Relaxed structures from a DFT study of these cases:
- a 2-atom Zn cluster on bare α-Al2O3(0001)
- a single Zn adatom on bare α-Al2O3(0001)
- a 3-atom Zn cluster on bare α-Al2O3(0001)
- a 4-atom Zn cluster on bare α-Al2O3(0001)
- a 5-atom Zn cluster on bare α-Al2O3(0001)
- a 6-atom Zn cluster on bare α-Al2O3(0001)

They can include metastable forms and reference structures, such as a clean host or a free molecule. Learned potentials proposed many of the starting structures, and made any amorphous part.

A slab (Al56O84Zn3), relaxed in rev-vdW-DF2 with the first 35 atoms held:
143
Lattice="12.5758 0 0 -6.2879 10.891 0 0 0 25.3" pbc="T T F"
Al 0.001 0 2
Al 8.085 1.556 2
Al 3.594 3.112 2
Al -0.897 4.668 2
Al 7.187 6.224 2
Al 2.696 7.78 2
Al -1.796 9.336 2
O 11.002 0.59 2.137
O 1.299 1.069 2.137
O 3.871 1.453 2.137
O 6.511 2.146 2.137
O 9.383 2.625 2.137
O -0.621 3.009 2.137
O 2.019 3.702 2.137
O 4.892 4.181 2.137
O 7.464 4.565 2.137
O -2.472 5.258 2.137
O 0.401 5.737 2.137
O 2.972 6.121 2.137
O 5.612 6.814 2.137
O -4.091 7.293 2.137
O -1.519 7.677 2.137
O 1.121 8.369 2.137
O 3.994 8.848 2.137
O 6.565 9.233 2.137
O -3.37 9.925 2.137
O -0.498 10.404 2.137
O 2.074 10.789 2.137
Al 5.39 1.038 3.002
Al 0.899 2.593 3.002
Al 8.984 4.149 3.002
Al 4.492 5.705 3.002
Al 0.001 7.261 3.002
Al -4.49 8.817 3.002
Al 3.594 10.373 3.002
Al 2.69 0.518 3.305
Al 10.784 2.074 3.304
Al 6.291 3.637 3.304
Al 1.796 5.187 3.305
Al -2.698 6.742 3.306
Al 5.394 8.299 3.307
Al 0.9 9.85 3.299
O 4.283 0.065 4.295
O 6.795 0.566 4.301
O 9.602 0.933 4.295
O -0.209 1.619 4.299
O 2.32 2.115 4.317
O 5.102 2.492 4.308
O 7.854 3.16 4.316
O 10.38 3.664 4.303
O 0.616 4.046 4.304
O 3.374 4.739 4.298
O 5.892 5.227 4.3
O 8.694 5.589 4.296
O -1.115 6.287 4.304
O 1.398 6.786 4.3
O 4.205 7.161 4.301
O 6.968 7.841 4.296
O -3.088 8.33 4.294
O -0.291 8.726 4.312
O 2.475 9.399 4.301
O 4.99 9.896 4.296
O -4.774 10.271 4.293
Al 8.11 1.544 5.201
Al 3.598 3.143 5.218
Al -0.904 4.661 5.202
Al 7.188 6.225 5.207
Al 2.697 7.78 5.198
Al -1.821 9.327 5.206
Al -6.28 10.886 5.203
Al 5.385 1.038 5.533
Al 0.905 2.585 5.624
Al 8.972 4.154 5.628
Al 4.497 5.721 5.625
Al -0.007 7.256 5.611
Al 3.613 10.366 5.621
Al -4.5 8.812 5.653
O 8.372 0.108 6.498
O 11.175 0.486 6.514
O 1.125 0.971 6.516
O 9.181 2.518 6.516
O -0.615 3.212 6.513
O 2.208 3.584 6.522
O 4.7 4.098 6.509
O 7.459 4.762 6.523
O -2.301 5.147 6.517
O 0.219 5.644 6.52
O 2.973 6.335 6.514
O 5.784 6.711 6.52
O 8.302 7.169 6.487
O -1.494 7.895 6.532
O 1.289 8.265 6.51
O 3.805 8.754 6.528
O 6.548 9.449 6.485
O -3.177 9.817 6.478
O -0.672 10.367 6.547
O 3.945 1.617 6.587
O 6.616 1.992 6.594
Al 0.913 9.849 7.447
Al 10.789 2.061 7.519
Al 1.796 5.191 7.521
Al -2.724 6.758 7.535
Al 5.424 8.306 7.54
Al 2.665 0.471 7.568
Al 6.277 3.675 7.562
Al 8.101 1.562 7.824
Al 3.583 3.135 7.847
Al -0.909 4.665 7.8
Al 7.196 6.268 7.821
Al 2.71 7.78 7.801
Al -1.856 9.321 7.833
Al -6.268 10.866 7.809
Al 5.36 1.074 8.225
O 6.939 0.43 8.66
O 9.603 1.133 8.697
O -0.405 1.508 8.685
O 2.463 2.002 8.691
O 5.117 2.72 8.669
O 7.687 3.079 8.694
O -2.018 3.546 8.681
O 0.617 4.255 8.681
O 3.185 4.663 8.7
O 6.076 5.147 8.705
O 8.703 5.808 8.696
O -1.318 6.183 8.691
O 1.576 6.684 8.679
O 4.213 7.384 8.703
O 6.811 7.785 8.67
O -2.971 8.223 8.658
O -0.273 8.929 8.695
O 2.28 9.322 8.687
O 5.174 9.781 8.697
O -4.767 10.423 8.656
O -2.184 10.865 8.668
Al -0.013 7.248 8.817
Al 0.887 2.589 8.869
Al 8.984 4.151 8.875
Al 4.496 5.724 8.897
Al 3.611 10.371 8.922
Al -4.504 8.814 9.298
Zn 0.772 10.202 10.532
Zn -3.553 9.227 11.586
Zn -1.176 9.93 12.145

A slab (Al56O84Zn4), relaxed in r2SCAN+rVV10 with the first 35 atoms held:
144
Lattice="12.5758 0 0 -6.2879 10.891 0 0 0 25.3" pbc="T T F"
Al 0.001 0 2
Al 8.085 1.556 2
Al 3.594 3.112 2
Al -0.897 4.668 2
Al 7.187 6.224 2
Al 2.696 7.78 2
Al -1.796 9.336 2
O 11.002 0.59 2.137
O 1.299 1.069 2.137
O 3.871 1.453 2.137
O 6.511 2.146 2.137
O 9.383 2.625 2.137
O -0.621 3.009 2.137
O 2.019 3.702 2.137
O 4.892 4.181 2.137
O 7.464 4.565 2.137
O -2.472 5.258 2.137
O 0.401 5.737 2.137
O 2.972 6.121 2.137
O 5.612 6.814 2.137
O -4.091 7.293 2.137
O -1.519 7.677 2.137
O 1.121 8.369 2.137
O 3.994 8.848 2.137
O 6.565 9.233 2.137
O -3.37 9.925 2.137
O -0.498 10.404 2.137
O 2.074 10.789 2.137
Al 5.39 1.038 3.002
Al 0.899 2.593 3.002
Al 8.984 4.149 3.002
Al 4.492 5.705 3.002
Al 0.001 7.261 3.002
Al -4.49 8.817 3.002
Al 3.594 10.373 3.002
Al 2.694 0.52 3.284
Al 10.78 2.072 3.286
Al 6.289 3.633 3.285
Al 1.8 5.179 3.276
Al -2.7 6.744 3.283
Al 5.395 8.297 3.286
Al 0.9 9.86 3.283
O 4.277 0.067 4.276
O 6.793 0.56 4.282
O 9.588 0.926 4.288
O -0.22 1.617 4.285
O 2.296 2.116 4.268
O 5.106 2.487 4.272
O 7.869 3.172 4.286
O 10.376 3.666 4.276
O 0.599 4.057 4.282
O 3.38 4.737 4.266
O 5.898 5.23 4.28
O 8.696 5.601 4.281
O -1.112 6.283 4.279
O 1.401 6.798 4.278
O 4.215 7.16 4.273
O 6.984 7.843 4.277
O -3.069 8.337 4.298
O -0.292 8.713 4.288
O 2.466 9.385 4.303
O 4.989 9.894 4.291
O -4.775 10.261 4.28
Al 8.082 1.555 5.186
Al 3.595 3.114 5.153
Al -0.924 4.649 5.176
Al 7.191 6.229 5.184
Al 2.727 7.766 5.173
Al -1.796 9.368 5.193
Al -6.282 10.883 5.186
Al -0.005 7.262 5.489
Al 5.39 1.052 5.59
Al 0.889 2.58 5.603
Al 8.969 4.144 5.593
Al 4.516 5.702 5.608
Al -4.49 8.812 5.595
Al 3.591 10.376 5.6
O 2.201 3.602 6.412
O 2.97 6.349 6.428
O 8.365 0.099 6.495
O 11.175 0.483 6.497
O 1.109 0.953 6.453
O 3.875 1.665 6.461
O 6.682 2.039 6.487
O 9.201 2.53 6.491
O -0.614 3.244 6.478
O 4.701 4.071 6.452
O 7.466 4.774 6.485
O -2.305 5.135 6.472
O 0.222 5.692 6.487
O 5.803 6.716 6.46
O 8.308 7.196 6.488
O -1.437 7.841 6.544
O 3.785 8.743 6.49
O 6.576 9.432 6.49
O -3.182 9.803 6.484
O -0.691 10.324 6.475
O 1.208 8.197 6.578
Al 1.832 5.166 7.319
Al 2.679 0.547 7.47
Al 10.804 2.081 7.506
Al 6.263 3.653 7.487
Al -2.718 6.722 7.515
Al 5.388 8.275 7.501
Al 0.885 9.886 7.529
Al 3.58 3.128 7.725
Al 0.007 0.025 7.773
Al 8.088 1.574 7.766
Al -0.907 4.651 7.773
Al 7.151 6.218 7.771
Al 2.732 7.755 7.794
Al -1.811 9.375 7.804
Al -0.036 7.315 8.126
O 3.175 4.689 8.545
O 4.078 0.01 8.636
O 6.961 0.479 8.646
O 9.61 1.145 8.636
O -0.353 1.566 8.635
O 2.442 2.035 8.554
O 5.084 2.719 8.63
O 7.671 3.09 8.635
O -2.023 3.563 8.65
O 0.654 4.234 8.601
O 6.017 5.125 8.611
O 8.684 5.803 8.639
O -1.271 6.198 8.577
O 1.524 6.641 8.595
O 4.223 7.297 8.635
O 6.782 7.746 8.641
O -2.929 8.235 8.621
O -0.282 8.943 8.611
O 2.307 9.294 8.631
O 5.168 9.784 8.627
O -4.763 10.485 8.629
Al 5.383 1.067 8.796
Al 8.973 4.149 8.792
Al -4.503 8.822 8.771
Al 3.595 10.375 8.784
Al 0.936 2.588 9.157
Al 4.486 5.669 9.179
Zn 1.605 5.335 10.117
Zn 2.106 2.992 11.592
Zn 3.995 4.688 11.622
Zn 1.804 5.237 12.636

A slab (Al56O84Zn4), relaxed in r2SCAN+rVV10 with the first 35 atoms held:
144
Lattice="12.5758 0 0 -6.2879 10.891 0 0 0 25.3" pbc="T T F"
Al 0.001 0 2
Al 8.085 1.556 2
Al 3.594 3.112 2
Al -0.897 4.668 2
Al 7.187 6.224 2
Al 2.696 7.78 2
Al -1.796 9.336 2
O 11.002 0.59 2.137
O 1.299 1.069 2.137
O 3.871 1.453 2.137
O 6.511 2.146 2.137
O 9.383 2.625 2.137
O -0.621 3.009 2.137
O 2.019 3.702 2.137
O 4.892 4.181 2.137
O 7.464 4.565 2.137
O -2.472 5.258 2.137
O 0.401 5.737 2.137
O 2.972 6.121 2.137
O 5.612 6.814 2.137
O -4.091 7.293 2.137
O -1.519 7.677 2.137
O 1.121 8.369 2.137
O 3.994 8.848 2.137
O 6.565 9.233 2.137
O -3.37 9.925 2.137
O -0.498 10.404 2.137
O 2.074 10.789 2.137
Al 5.39 1.038 3.002
Al 0.899 2.593 3.002
Al 8.984 4.149 3.002
Al 4.492 5.705 3.002
Al 0.001 7.261 3.002
Al -4.49 8.817 3.002
Al 3.594 10.373 3.002
Al 2.695 0.526 3.289
Al 10.785 2.069 3.284
Al 6.278 3.629 3.285
Al 1.802 5.187 3.288
Al -2.687 6.744 3.274
Al 5.384 8.303 3.286
Al 0.9 9.849 3.287
O 4.262 0.044 4.303
O 6.779 0.547 4.282
O 9.586 0.957 4.307
O -0.221 1.626 4.277
O 2.303 2.113 4.276
O 5.101 2.481 4.281
O 7.874 3.166 4.292
O 10.379 3.684 4.269
O 0.619 4.041 4.267
O 3.394 4.732 4.277
O 5.914 5.219 4.295
O 8.68 5.607 4.289
O -1.131 6.274 4.281
O 1.405 6.786 4.279
O 4.214 7.158 4.282
O 6.971 7.845 4.275
O -3.093 8.347 4.278
O -0.283 8.707 4.273
O 2.492 9.41 4.28
O 5.009 9.907 4.298
O -4.783 10.266 4.283
Al 0.006 0.035 5.204
Al 8.044 1.528 5.195
Al 3.588 3.109 5.186
Al -0.865 4.655 5.157
Al 7.167 6.247 5.191
Al 2.705 7.787 5.185
Al -1.773 9.316 5.184
Al 8.986 4.144 5.47
Al -4.498 8.832 5.507
Al 5.366 1.026 5.608
Al 0.907 2.602 5.638
Al 4.483 5.693 5.603
Al 0.024 7.26 5.616
Al 3.603 10.383 5.607
O -0.647 3.236 6.45
O 2.218 3.613 6.447
O 0.195 5.62 6.432
O -1.524 7.892 6.432
O 8.379 0.136 6.497
O 11.187 0.491 6.497
O 1.106 0.966 6.454
O 3.868 1.65 6.484
O 6.682 2.02 6.473
O 4.721 4.075 6.487
O -2.378 5.11 6.514
O 2.98 6.333 6.477
O 5.805 6.676 6.472
O 8.3 7.243 6.477
O 1.317 8.28 6.454
O 3.823 8.76 6.482
O 6.634 9.406 6.535
O -0.705 10.286 6.49
O 9.218 2.652 6.581
O 7.561 4.741 6.562
O -3.28 9.751 6.583
Al -2.655 6.76 7.38
Al 2.668 0.57 7.541
Al 10.843 2.084 7.539
Al 6.243 3.597 7.535
Al 1.78 5.186 7.498
Al 5.371 8.31 7.515
Al 0.885 9.817 7.512
Al -0.837 4.667 7.742
Al 0.011 0.082 7.828
Al 8.061 1.54 7.815
Al 3.547 3.116 7.774
Al 7.153 6.243 7.813
Al 2.662 7.77 7.768
Al -1.759 9.308 7.812
Al 8.936 4.137 8.026
Al -4.505 8.877 8.188
O -1.263 6.229 8.537
O 6.934 0.43 8.647
O 9.614 1.153 8.643
O -0.355 1.611 8.643
O 2.439 2.028 8.614
O 5.079 2.681 8.645
O 7.677 3.096 8.597
O 0.637 4.204 8.57
O 3.187 4.649 8.634
O 6.041 5.123 8.64
O 8.738 5.802 8.578
O 1.529 6.679 8.596
O 4.201 7.37 8.632
O 6.804 7.782 8.594
O -2.954 8.184 8.615
O -0.26 8.842 8.633
O 2.301 9.312 8.63
O 5.167 9.814 8.625
O -4.767 10.502 8.628
O -2.194 10.839 8.64
O -2.063 3.638 8.654
Al 4.471 5.715 8.835
Al 3.594 10.382 8.812
Al 5.364 1.031 8.854
Al 0.018 7.231 9.237
Al 0.95 2.611 9.301
Zn -2.856 6.74 10.215
Zn -2.05 4.204 10.672
Zn 0.457 3.914 11.292
Zn -0.794 6.151 11.429

A slab (Al56O84Zn4), relaxed in r2SCAN+rVV10 with the first 35 atoms held:
144
Lattice="12.5758 0 0 -6.2879 10.891 0 0 0 25.3" pbc="T T F"
Al 0.001 0 2
Al 8.085 1.556 2
Al 3.594 3.112 2
Al -0.897 4.668 2
Al 7.187 6.224 2
Al 2.696 7.78 2
Al -1.796 9.336 2
O 11.002 0.59 2.137
O 1.299 1.069 2.137
O 3.871 1.453 2.137
O 6.511 2.146 2.137
O 9.383 2.625 2.137
O -0.621 3.009 2.137
O 2.019 3.702 2.137
O 4.892 4.181 2.137
O 7.464 4.565 2.137
O -2.472 5.258 2.137
O 0.401 5.737 2.137
O 2.972 6.121 2.137
O 5.612 6.814 2.137
O -4.091 7.293 2.137
O -1.519 7.677 2.137
O 1.121 8.369 2.137
O 3.994 8.848 2.137
O 6.565 9.233 2.137
O -3.37 9.925 2.137
O -0.498 10.404 2.137
O 2.074 10.789 2.137
Al 5.39 1.038 3.002
Al 0.899 2.593 3.002
Al 8.984 4.149 3.002
Al 4.492 5.705 3.002
Al 0.001 7.261 3.002
Al -4.49 8.817 3.002
Al 3.594 10.373 3.002
Al 2.698 0.516 3.286
Al 10.778 2.082 3.289
Al 6.293 3.627 3.286
Al 1.788 5.184 3.285
Al -2.692 6.741 3.287
Al 5.398 8.297 3.275
Al 0.893 9.859 3.284
O 4.289 0.072 4.277
O 6.806 0.569 4.294
O 9.591 0.929 4.286
O -0.234 1.6 4.305
O 2.286 2.107 4.282
O 5.094 2.508 4.301
O 7.866 3.178 4.273
O 10.388 3.669 4.279
O 0.603 4.036 4.285
O 3.376 4.726 4.291
O 5.885 5.237 4.269
O 8.704 5.6 4.265
O -1.099 6.287 4.277
O 1.418 6.773 4.293
O 4.188 7.164 4.288
O 6.96 7.835 4.278
O -3.084 8.342 4.277
O -0.276 8.713 4.279
O 2.482 9.398 4.277
O 4.993 9.904 4.282
O -4.772 10.265 4.271
Al 8.088 1.589 5.2
Al 3.559 3.094 5.194
Al -0.907 4.668 5.192
Al 7.214 6.21 5.166
Al 2.676 7.793 5.188
Al -1.784 9.341 5.176
Al -6.259 10.871 5.178
Al 4.494 5.699 5.499
Al 3.584 10.386 5.51
Al 5.398 1.047 5.601
Al 0.867 2.586 5.606
Al 8.99 4.154 5.632
Al -0.006 7.248 5.597
Al -4.463 8.811 5.609
O 7.453 4.789 6.435
O 8.28 7.182 6.445
O 6.566 9.452 6.43
O -3.174 9.835 6.446
O 8.427 0.068 6.531
O 1.082 0.955 6.485
O 3.878 1.68 6.486
O 6.695 2.04 6.489
O 9.194 2.517 6.457
O -0.633 3.204 6.503
O 2.177 3.573 6.475
O -2.276 5.164 6.454
O 0.224 5.635 6.491
O 5.733 6.686 6.479
O -1.505 7.888 6.47
O 1.314 8.232 6.472
O 3.815 8.795 6.483
O -0.667 10.314 6.478
O 11.085 0.402 6.607
O 4.704 4.177 6.553
O 3.059 6.306 6.56
Al 5.436 8.307 7.34
Al 2.685 0.485 7.494
Al 6.344 3.65 7.531
Al 1.753 5.153 7.525
Al -2.712 6.74 7.485
Al 0.889 9.86 7.51
Al 10.737 2.132 7.563
Al 8.091 1.622 7.817
Al 3.57 3.087 7.799
Al -0.958 4.67 7.789
Al 7.236 6.21 7.76
Al 2.672 7.786 7.804
Al -1.814 9.331 7.751
Al -6.259 10.871 7.806
Al 4.468 5.654 8.166
Al 3.594 10.424 8.202
O 6.963 0.466 8.623
O 9.598 1.157 8.637
O -0.405 1.508 8.649
O 2.442 1.979 8.635
O 5.115 2.697 8.626
O 7.721 3.144 8.626
O 0.579 4.241 8.648
O 3.166 4.629 8.606
O 6.055 5.159 8.597
O 8.726 5.784 8.586
O -1.306 6.208 8.638
O 1.56 6.673 8.643
O 4.259 7.345 8.587
O 6.813 7.796 8.56
O -2.945 8.236 8.572
O -0.283 8.924 8.626
O 2.324 9.327 8.589
O 5.146 9.721 8.639
O -4.755 10.415 8.616
O -2.192 10.862 8.624
O 10.492 3.599 8.651
Al 5.391 1.042 8.797
Al 0.876 2.589 8.825
Al -0.013 7.268 8.803
Al -4.446 8.809 9.179
Al 8.966 4.186 9.275
Zn 5.353 8.184 10.101
Zn 8.217 5.187 11.458
Zn -4.383 7.865 11.569
Zn 6.096 6.72 11.897

A slab (Al56O84Zn4), relaxed in r2SCAN+rVV10 with the first 35 atoms held:
144
Lattice="12.5758 0 0 -6.2879 10.891 0 0 0 25.3" pbc="T T F"
Al 0.001 0 2
Al 8.085 1.556 2
Al 3.594 3.112 2
Al -0.897 4.668 2
Al 7.187 6.224 2
Al 2.696 7.78 2
Al -1.796 9.336 2
O 11.002 0.59 2.137
O 1.299 1.069 2.137
O 3.871 1.453 2.137
O 6.511 2.146 2.137
O 9.383 2.625 2.137
O -0.621 3.009 2.137
O 2.019 3.702 2.137
O 4.892 4.181 2.137
O 7.464 4.565 2.137
O -2.472 5.258 2.137
O 0.401 5.737 2.137
O 2.972 6.121 2.137
O 5.612 6.814 2.137
O -4.091 7.293 2.137
O -1.519 7.677 2.137
O 1.121 8.369 2.137
O 3.994 8.848 2.137
O 6.565 9.233 2.137
O -3.37 9.925 2.137
O -0.498 10.404 2.137
O 2.074 10.789 2.137
Al 5.39 1.038 3.002
Al 0.899 2.593 3.002
Al 8.984 4.149 3.002
Al 4.492 5.705 3.002
Al 0.001 7.261 3.002
Al -4.49 8.817 3.002
Al 3.594 10.373 3.002
Al 2.694 0.523 3.286
Al 10.78 2.072 3.284
Al 6.287 3.63 3.285
Al 1.8 5.18 3.284
Al -2.7 6.741 3.283
Al 5.393 8.299 3.287
Al 0.904 9.86 3.276
O 4.269 0.07 4.274
O 6.786 0.559 4.266
O 9.597 0.931 4.268
O -0.209 1.625 4.28
O 2.293 2.126 4.277
O 5.099 2.493 4.281
O 7.87 3.178 4.272
O 10.381 3.67 4.276
O 0.604 4.065 4.299
O 3.378 4.73 4.282
O 5.896 5.229 4.286
O 8.696 5.603 4.283
O -1.111 6.281 4.289
O 1.405 6.786 4.279
O 4.215 7.152 4.277
O 6.981 7.841 4.288
O -3.071 8.333 4.303
O -0.298 8.705 4.278
O 2.476 9.381 4.282
O 4.999 9.892 4.285
O -4.773 10.264 4.291
Al 0.006 0.009 5.186
Al 8.083 1.556 5.152
Al 3.588 3.113 5.184
Al -0.925 4.651 5.193
Al 7.189 6.221 5.186
Al 2.725 7.766 5.176
Al -1.8 9.369 5.173
Al 0.003 7.256 5.489
Al 5.382 1.06 5.609
Al 0.903 2.596 5.596
Al 8.971 4.142 5.59
Al 4.504 5.695 5.594
Al -4.492 8.813 5.601
Al 3.611 10.371 5.604
O 8.358 0.105 6.411
O -0.694 10.289 6.429
O 11.198 0.484 6.453
O 1.121 0.978 6.49
O 3.859 1.667 6.461
O 6.701 2.035 6.453
O 9.198 2.523 6.461
O -0.61 3.233 6.484
O 2.191 3.597 6.488
O 4.71 4.079 6.485
O 7.47 4.766 6.487
O -2.306 5.131 6.475
O 0.217 5.726 6.545
O 2.995 6.327 6.472
O 5.786 6.703 6.492
O 8.309 7.195 6.496
O 1.249 8.237 6.488
O 3.788 8.737 6.478
O 6.572 9.436 6.498
O -3.175 9.798 6.491
O -1.414 7.838 6.578
Al 0.9 9.894 7.318
Al 2.716 0.529 7.502
Al 10.764 2.046 7.47
Al 6.283 3.597 7.488
Al 1.827 5.176 7.516
Al -2.715 6.715 7.53
Al 5.373 8.317 7.507
Al 8.079 1.536 7.726
Al 3.617 3.084 7.772
Al -0.925 4.635 7.805
Al 7.17 6.218 7.767
Al 2.716 7.78 7.773
Al -1.794 9.379 7.795
Al 6.264 10.884 7.775
Al -0.027 7.202 8.125
O 6.928 0.403 8.545
O 4.147 0.009 8.637
O 9.594 1.097 8.553
O -0.409 1.524 8.63
O 2.479 2 8.643
O 5.13 2.648 8.611
O 7.681 3.041 8.633
O 10.53 3.527 8.636
O 0.623 4.237 8.622
O 3.21 4.619 8.64
O 6.066 5.098 8.636
O 8.682 5.789 8.647
O -1.314 6.175 8.612
O 1.558 6.691 8.579
O 6.781 7.75 8.638
O -2.913 8.241 8.632
O -0.224 8.889 8.595
O 2.296 9.341 8.601
O 5.109 9.803 8.637
O -4.769 10.475 8.629
O 4.215 7.357 8.652
Al 0.901 2.581 8.772
Al 8.961 4.128 8.796
Al 4.498 5.696 8.794
Al -4.494 8.817 8.786
Al 5.425 1.051 9.183
Al 3.58 10.409 9.163
Zn 0.869 9.607 10.112
Zn 8.926 0.334 11.58
Zn 6.517 1.116 11.618
Zn 0.858 9.842 12.614

A slab (Al56O84Zn4), relaxed in PBEsol with the first 35 atoms held:
144
Lattice="12.5758 0 0 -6.2879 10.891 0 0 0 25.3" pbc="T T F"
Al 0.001 0 2
Al 8.085 1.556 2
Al 3.594 3.112 2
Al -0.897 4.668 2
Al 7.187 6.224 2
Al 2.696 7.78 2
Al -1.796 9.336 2
O 11.002 0.59 2.137
O 1.299 1.069 2.137
O 3.871 1.453 2.137
O 6.511 2.146 2.137
O 9.383 2.625 2.137
O -0.621 3.009 2.137
O 2.019 3.702 2.137
O 4.892 4.181 2.137
O 7.464 4.565 2.137
O -2.472 5.258 2.137
O 0.401 5.737 2.137
O 2.972 6.121 2.137
O 5.612 6.814 2.137
O -4.091 7.293 2.137
O -1.519 7.677 2.137
O 1.121 8.369 2.137
O 3.994 8.848 2.137
O 6.565 9.233 2.137
O -3.37 9.925 2.137
O -0.498 10.404 2.137
O 2.074 10.789 2.137
Al 5.39 1.038 3.002
Al 0.899 2.593 3.002
Al 8.984 4.149 3.002
Al 4.492 5.705 3.002
Al 0.001 7.261 3.002
Al -4.49 8.817 3.002
Al 3.594 10.373 3.002
Al 2.695 0.526 3.301
Al 10.786 2.069 3.296
Al 6.278 3.629 3.296
Al 1.801 5.187 3.301
Al -2.687 6.744 3.286
Al 5.384 8.303 3.298
Al 0.9 9.849 3.299
O 4.261 0.046 4.312
O 6.779 0.547 4.293
O 9.588 0.957 4.316
O -0.222 1.627 4.287
O 2.302 2.111 4.285
O 5.103 2.482 4.29
O 7.871 3.168 4.3
O 10.379 3.682 4.278
O 0.621 4.04 4.276
O 3.392 4.734 4.285
O 5.912 5.217 4.304
O 8.682 5.609 4.298
O -1.131 6.276 4.292
O 1.405 6.785 4.288
O 4.215 7.158 4.292
O 6.97 7.845 4.284
O -3.093 8.344 4.286
O -0.282 8.707 4.283
O 2.491 9.412 4.289
O 5.008 9.905 4.307
O -4.781 10.266 4.29
Al 0.007 0.033 5.216
Al 8.048 1.531 5.209
Al 3.588 3.11 5.199
Al -0.866 4.654 5.172
Al 7.167 6.244 5.206
Al 2.704 7.788 5.196
Al -1.775 9.316 5.198
Al 8.986 4.144 5.487
Al -4.497 8.831 5.519
Al 5.368 1.027 5.62
Al 4.482 5.694 5.615
Al 0.023 7.259 5.631
Al 3.603 10.383 5.617
Al 0.906 2.601 5.652
O 8.38 0.133 6.516
O 11.185 0.49 6.518
O 1.109 0.963 6.472
O 3.869 1.649 6.506
O 6.681 2.022 6.492
O -0.648 3.234 6.469
O 2.218 3.613 6.466
O 4.72 4.078 6.506
O -2.376 5.109 6.535
O 0.197 5.617 6.452
O 2.98 6.332 6.5
O 5.801 6.679 6.493
O 8.3 7.245 6.5
O -1.524 7.893 6.452
O 1.317 8.281 6.47
O 3.823 8.762 6.502
O -0.701 10.288 6.509
O 9.217 2.647 6.595
O 7.557 4.745 6.577
O 6.633 9.405 6.551
O -3.275 9.752 6.597
Al -2.655 6.759 7.414
Al 1.777 5.184 7.523
Al 5.372 8.309 7.537
Al 0.885 9.819 7.533
Al 2.669 0.566 7.563
Al 10.844 2.085 7.566
Al 6.246 3.601 7.555
Al 8.063 1.543 7.837
Al 3.545 3.116 7.798
Al -0.837 4.662 7.771
Al 7.156 6.244 7.838
Al 2.66 7.771 7.791
Al -1.759 9.307 7.835
Al 0.016 0.08 7.851
Al 8.941 4.138 8.059
Al -4.506 8.871 8.204
O 2.443 2.022 8.65
O 7.674 3.097 8.63
O 0.638 4.205 8.61
O 8.741 5.806 8.613
O -1.262 6.228 8.568
O 1.532 6.675 8.631
O 6.798 7.781 8.63
O 6.943 0.426 8.678
O 9.616 1.163 8.673
O -0.356 1.606 8.675
O 5.08 2.694 8.678
O -2.058 3.632 8.692
O 3.176 4.645 8.67
O 6.05 5.118 8.673
O 4.2 7.382 8.665
O -2.95 8.182 8.651
O -0.258 8.851 8.666
O 2.29 9.308 8.663
O 5.178 9.807 8.657
O -4.763 10.501 8.662
O -2.202 10.834 8.672
Al 5.365 1.033 8.839
Al 4.471 5.716 8.816
Al 3.596 10.381 8.785
Al 0.949 2.605 9.335
Al 0.018 7.236 9.265
Zn -2.821 6.747 10.268
Zn -2.058 4.248 10.733
Zn 0.438 3.859 11.348
Zn -0.724 6.148 11.477
